Relaxed surfaces of BaPd2Bi2 (P21/m)

Miller indices refer to the conventional cell with roughly a = 4.9 Å, b = 4.9 Å, c = 10.8 Å, beta = 91.4°. A slab's termination, or an adsorbate's site, needn't be the most stable one. Unless it was free, the lattice is the bulk crystal's, which may come from another functional.

A (100) slab (6 Ba, 12 Bi and 12 Pd atoms), relaxed in r2SCAN+rVV10:
30
Lattice="4.8608 0 0 0 10.8346 0 0 0 28.5291" pbc="T T F"
Bi 1.215 5.543 7.921
Bi 3.646 9.629 7.869
Ba 3.646 2.625 8.191
Pd 3.646 6.884 8.281
Pd 1.215 10.78 8.573
Pd 3.646 0.116 10.288
Pd 1.215 4.149 10.375
Ba 1.215 8.266 10.488
Bi 3.646 5.445 10.551
Bi 1.215 1.398 10.834
Bi 3.646 9.626 12.828
Bi 1.215 5.459 12.999
Pd 3.646 6.848 13.019
Ba 3.646 2.735 13.132
Pd 1.215 0.093 13.338
Pd 3.646 0.16 15.191
Ba 1.215 8.353 15.397
Pd 1.215 4.239 15.51
Bi 3.646 5.628 15.53
Bi 1.215 1.461 15.701
Bi 3.646 9.689 17.695
Ba 3.646 2.821 18.041
Bi 1.215 5.642 17.978
Pd 1.215 0.136 18.241
Pd 3.646 6.938 18.154
Pd 3.646 0.307 19.956
Pd 1.215 4.203 20.248
Ba 1.215 8.463 20.338
Bi 3.646 5.544 20.608
Bi 1.215 1.458 20.66

A (103) slab (8 Ba, 16 Bi and 16 Pd atoms), relaxed in r2SCAN+rVV10:
40
Lattice="4.8608 0 0 0 18.5901 0 0 0 25.8924" pbc="T T F"
Bi 3.646 0.165 7.82
Pd 3.646 2.856 8.431
Pd 1.215 9.821 8.377
Bi 1.215 12.508 8.537
Ba 1.215 5.987 8.648
Bi 3.646 8.646 8.76
Ba 3.646 15.283 8.797
Pd 1.215 18.055 9.042
Pd 3.646 11.38 9.119
Bi 1.215 2.214 9.316
Bi 3.646 4.3 10.789
Pd 1.215 13.803 11.003
Pd 3.646 7.094 11.076
Bi 1.215 16.524 11.309
Ba 1.215 9.888 11.427
Ba 3.646 0.622 11.58
Bi 3.646 12.632 11.656
Pd 1.215 3.444 11.894
Pd 3.646 15.339 12.049
Bi 1.215 6.263 12.258
Bi 3.646 8.309 13.634
Pd 1.215 17.823 13.843
Pd 3.646 11.128 13.998
Bi 1.215 1.94 14.237
Ba 1.215 13.95 14.312
Ba 3.646 4.684 14.466
Bi 3.646 16.638 14.583
Pd 1.215 7.478 14.817
Pd 3.646 0.769 14.889
Bi 1.215 10.272 15.103
Bi 3.646 12.358 16.576
Pd 1.215 3.192 16.773
Pd 3.646 15.107 16.85
Bi 1.215 5.926 17.132
Ba 1.215 17.879 17.096
Ba 3.646 8.585 17.244
Bi 3.646 2.064 17.355
Pd 3.646 4.751 17.516
Pd 1.215 11.715 17.462
Bi 1.215 14.407 18.072

A (010) slab (6 Ba, 12 Bi and 12 Pd atoms), relaxed in r2SCAN+rVV10 with the first 10 atoms held:
30
Lattice="4.9441 0 0 -0.2768 10.831 0 0 0 27.9521" pbc="T T F"
Bi 3.488 1.292 12.761
Pd 3.597 4.06 12.761
Bi 1.113 5.398 12.761
Ba 3.549 8.214 12.761
Pd 0.682 10.825 12.761
Pd 3.985 0.006 15.191
Ba 1.118 2.617 15.191
Bi 3.555 5.433 15.191
Pd 1.07 6.771 15.191
Bi 1.179 9.539 15.191
Bi 3.757 1.243 7.715
Bi 1.198 5.316 7.682
Ba 3.613 8.244 7.943
Pd 3.687 3.999 8.053
Pd 1.309 0.144 8.315
Pd 1.124 6.672 10.147
Pd 3.654 10.779 10.179
Ba 1.176 2.624 10.287
Bi 3.6 5.435 10.308
Bi 1.165 9.439 10.473
Bi 3.502 1.392 17.479
Bi 1.067 5.396 17.644
Ba 3.491 8.207 17.665
Pd 1.013 0.052 17.774
Pd 3.544 4.159 17.805
Pd 3.359 10.687 19.637
Pd 0.981 6.832 19.899
Ba 1.055 2.588 20.009
Bi 0.91 9.588 20.237
Bi 3.469 5.515 20.27

A (11-2) slab (8 Ba, 16 Bi and 16 Pd atoms), relaxed in r2SCAN+rVV10 with the first 20 atoms held:
40
Lattice="6.9334 0 0 -0.0797 12.756 0 0 0 26.1078" pbc="T T F"
Pd 3.535 7.984 10.843
Bi 3.712 1.731 10.924
Pd 1.654 3.554 11.421
Ba 0.172 0.568 11.563
Ba 0.063 6.756 11.601
Bi 1.801 10.049 11.564
Bi 5.289 10.031 11.6
Pd 5.515 3.77 11.744
Bi 3.457 5.593 12.241
Pd 3.554 12.096 12.322
Pd 0.127 9.815 13.786
Bi 0.304 3.562 13.867
Pd 5.179 5.385 14.364
Ba 3.698 2.399 14.507
Ba 3.588 8.587 14.544
Bi 1.881 11.862 14.543
Bi 5.326 11.88 14.507
Pd 2.107 5.601 14.687
Bi 0.049 7.424 15.184
Pd 0.226 1.171 15.265
Bi 0.175 12.515 7.886
Pd 0.132 6.372 8.445
Bi 1.945 8.333 8.501
Bi 5.164 8.27 8.528
Ba 3.586 11.59 8.625
Ba 3.483 4.843 8.701
Pd 5.573 1.653 8.939
Pd 1.644 1.802 9.093
Bi 6.897 3.906 9.358
Pd 0.054 10.192 9.386
Bi 3.797 5.248 16.75
Pd 3.627 11.719 16.721
Pd 2.117 7.353 17.015
Pd 5.122 7.502 17.169
Ba 0.278 4.312 17.406
Ba 0.096 10.321 17.483
Bi 1.816 0.822 17.607
Bi 5.53 0.885 17.58
Pd 3.629 2.783 17.663
Bi 3.507 9.396 18.222
